Relaxed structures: C2/m Al2O3(100) on F-43m ZnS(110)

4 cells of Al2O3(100) on 3 of ZnS(110), with [001] along [001]; the film is strained by −1.9% and −4.3% in the plane and +3.4% along its normal. The learned potential PET-MAD placed the film on the substrate, for up to three pairs of terminations. DFT then relaxed up to 6 Å on each side of the interface, with the rest of the substrate held and the rest of the film rigid, and the same atoms of each slab alone.

The strained slab of C2/m Al2O3(100) alone (64 Al and 96 O atoms), relaxed in r2SCAN+rVV10:
160
Lattice="0 5.3705 0 -11.3925 0 0 0 0 35.84" pbc="T T F"
O -8.548 0.34 7.05
O -5.7 0.339 7.049
O -2.851 0.34 7.05
O -0.003 0.339 7.049
O -8.548 2.736 7.075
O -5.699 2.736 7.075
O -2.851 2.736 7.075
O -0.003 2.736 7.075
Al -9.972 1.534 7.298
Al -7.124 1.534 7.298
Al -4.276 1.534 7.298
Al -1.427 1.534 7.298
Al -8.547 4.23 7.992
Al -5.699 4.23 7.992
Al -2.851 4.23 7.992
Al -0.003 4.23 7.992
O -9.972 4.248 9.032
O -7.123 4.248 9.032
O -4.275 4.248 9.032
O -1.427 4.248 9.032
O -9.972 1.512 9.128
O -7.124 1.512 9.128
O -4.276 1.513 9.128
O -1.427 1.512 9.128
Al -8.548 1.54 10.12
Al -5.7 1.54 10.12
Al -2.852 1.54 10.12
Al -0.003 1.54 10.12
Al -9.972 4.159 10.944
Al -7.123 4.159 10.944
Al -4.275 4.159 10.944
Al -1.427 4.159 10.945
O -8.547 3.014 11
O -5.699 3.014 11
O -2.851 3.014 11
O -0.003 3.014 11
O -8.547 0.103 11.131
O -5.699 0.103 11.131
O -2.851 0.103 11.131
O -0.003 0.103 11.131
O -9.972 4.34 12.918
O -7.123 4.34 12.918
O -4.275 4.34 12.918
O -1.427 4.34 12.918
Al -8.547 0.289 13.087
Al -5.699 0.289 13.087
Al -2.851 0.289 13.087
Al -0.003 0.289 13.087
O -9.971 1.439 13.069
O -7.123 1.439 13.069
O -4.275 1.439 13.069
O -1.427 1.439 13.069
Al -9.972 2.911 13.966
Al -7.124 2.911 13.966
Al -4.276 2.911 13.966
Al -1.427 2.911 13.966
O -8.548 0.155 14.973
O -5.7 0.155 14.973
O -2.852 0.155 14.973
O -0.004 0.155 14.973
O -8.548 2.941 14.975
O -5.699 2.941 14.975
O -2.851 2.941 14.975
O -0.003 2.941 14.975
Al -9.972 0.185 15.981
Al -7.124 0.185 15.981
Al -4.276 0.185 15.981
Al -1.428 0.185 15.981
O -9.973 1.657 16.879
O -7.124 1.657 16.879
O -4.276 1.657 16.879
O -1.428 1.657 16.879
Al -8.548 2.807 16.86
Al -5.7 2.807 16.86
Al -2.852 2.807 16.86
Al -0.004 2.807 16.86
O -9.972 4.126 17.028
O -7.124 4.126 17.028
O -4.276 4.126 17.028
O -1.428 4.126 17.028
O -8.547 2.975 18.813
O -5.699 2.975 18.813
O -2.851 2.975 18.813
O -0.003 2.975 18.813
O -8.547 0.074 18.963
O -5.699 0.074 18.963
O -2.851 0.074 18.963
O -0.003 0.074 18.963
Al -9.972 4.295 18.982
Al -7.123 4.295 18.982
Al -4.275 4.295 18.982
Al -1.427 4.295 18.982
Al -8.548 1.547 19.861
Al -5.699 1.547 19.861
Al -2.851 1.547 19.861
Al -0.003 1.547 19.861
O -9.972 1.577 20.869
O -7.124 1.577 20.869
O -4.276 1.577 20.869
O -1.427 1.577 20.869
O -9.972 4.161 20.867
O -7.124 4.161 20.867
O -4.276 4.161 20.867
O -1.428 4.161 20.867
Al -8.548 4.191 21.875
Al -5.7 4.191 21.875
Al -2.852 4.191 21.875
Al -0.004 4.191 21.875
O -8.548 0.293 22.773
O -5.7 0.293 22.773
O -2.852 0.293 22.773
O -0.004 0.293 22.773
Al -9.972 1.443 22.754
Al -7.124 1.443 22.754
Al -4.276 1.443 22.754
Al -1.428 1.443 22.754
O -8.548 2.762 22.922
O -5.7 2.762 22.922
O -2.852 2.762 22.922
O -0.004 2.762 22.922
O -9.974 1.628 24.701
O -7.126 1.628 24.701
O -4.278 1.628 24.701
O -1.429 1.628 24.701
O -9.973 4.088 24.827
O -7.125 4.088 24.827
O -4.277 4.088 24.827
O -1.429 4.088 24.827
Al -8.549 2.944 24.893
Al -5.701 2.944 24.893
Al -2.853 2.944 24.893
Al -0.005 2.944 24.893
Al -9.975 0.191 25.709
Al -7.126 0.191 25.709
Al -4.278 0.191 25.709
Al -1.43 0.191 25.709
O -8.551 0.22 26.703
O -5.702 0.22 26.703
O -2.854 0.22 26.703
O -0.006 0.22 26.703
O -8.55 2.854 26.802
O -5.702 2.854 26.802
O -2.854 2.854 26.802
O -0.006 2.854 26.802
Al -9.974 2.872 27.845
Al -7.126 2.872 27.845
Al -4.278 2.872 27.845
Al -1.43 2.872 27.845
Al -8.551 0.198 28.532
Al -5.702 0.198 28.532
Al -2.854 0.198 28.532
Al -0.006 0.198 28.532
O -9.975 1.389 28.786
O -7.127 1.389 28.786
O -4.278 1.389 28.786
O -1.43 1.389 28.786
O -9.975 4.369 28.763
O -7.127 4.369 28.763
O -4.279 4.369 28.763
O -1.431 4.369 28.763
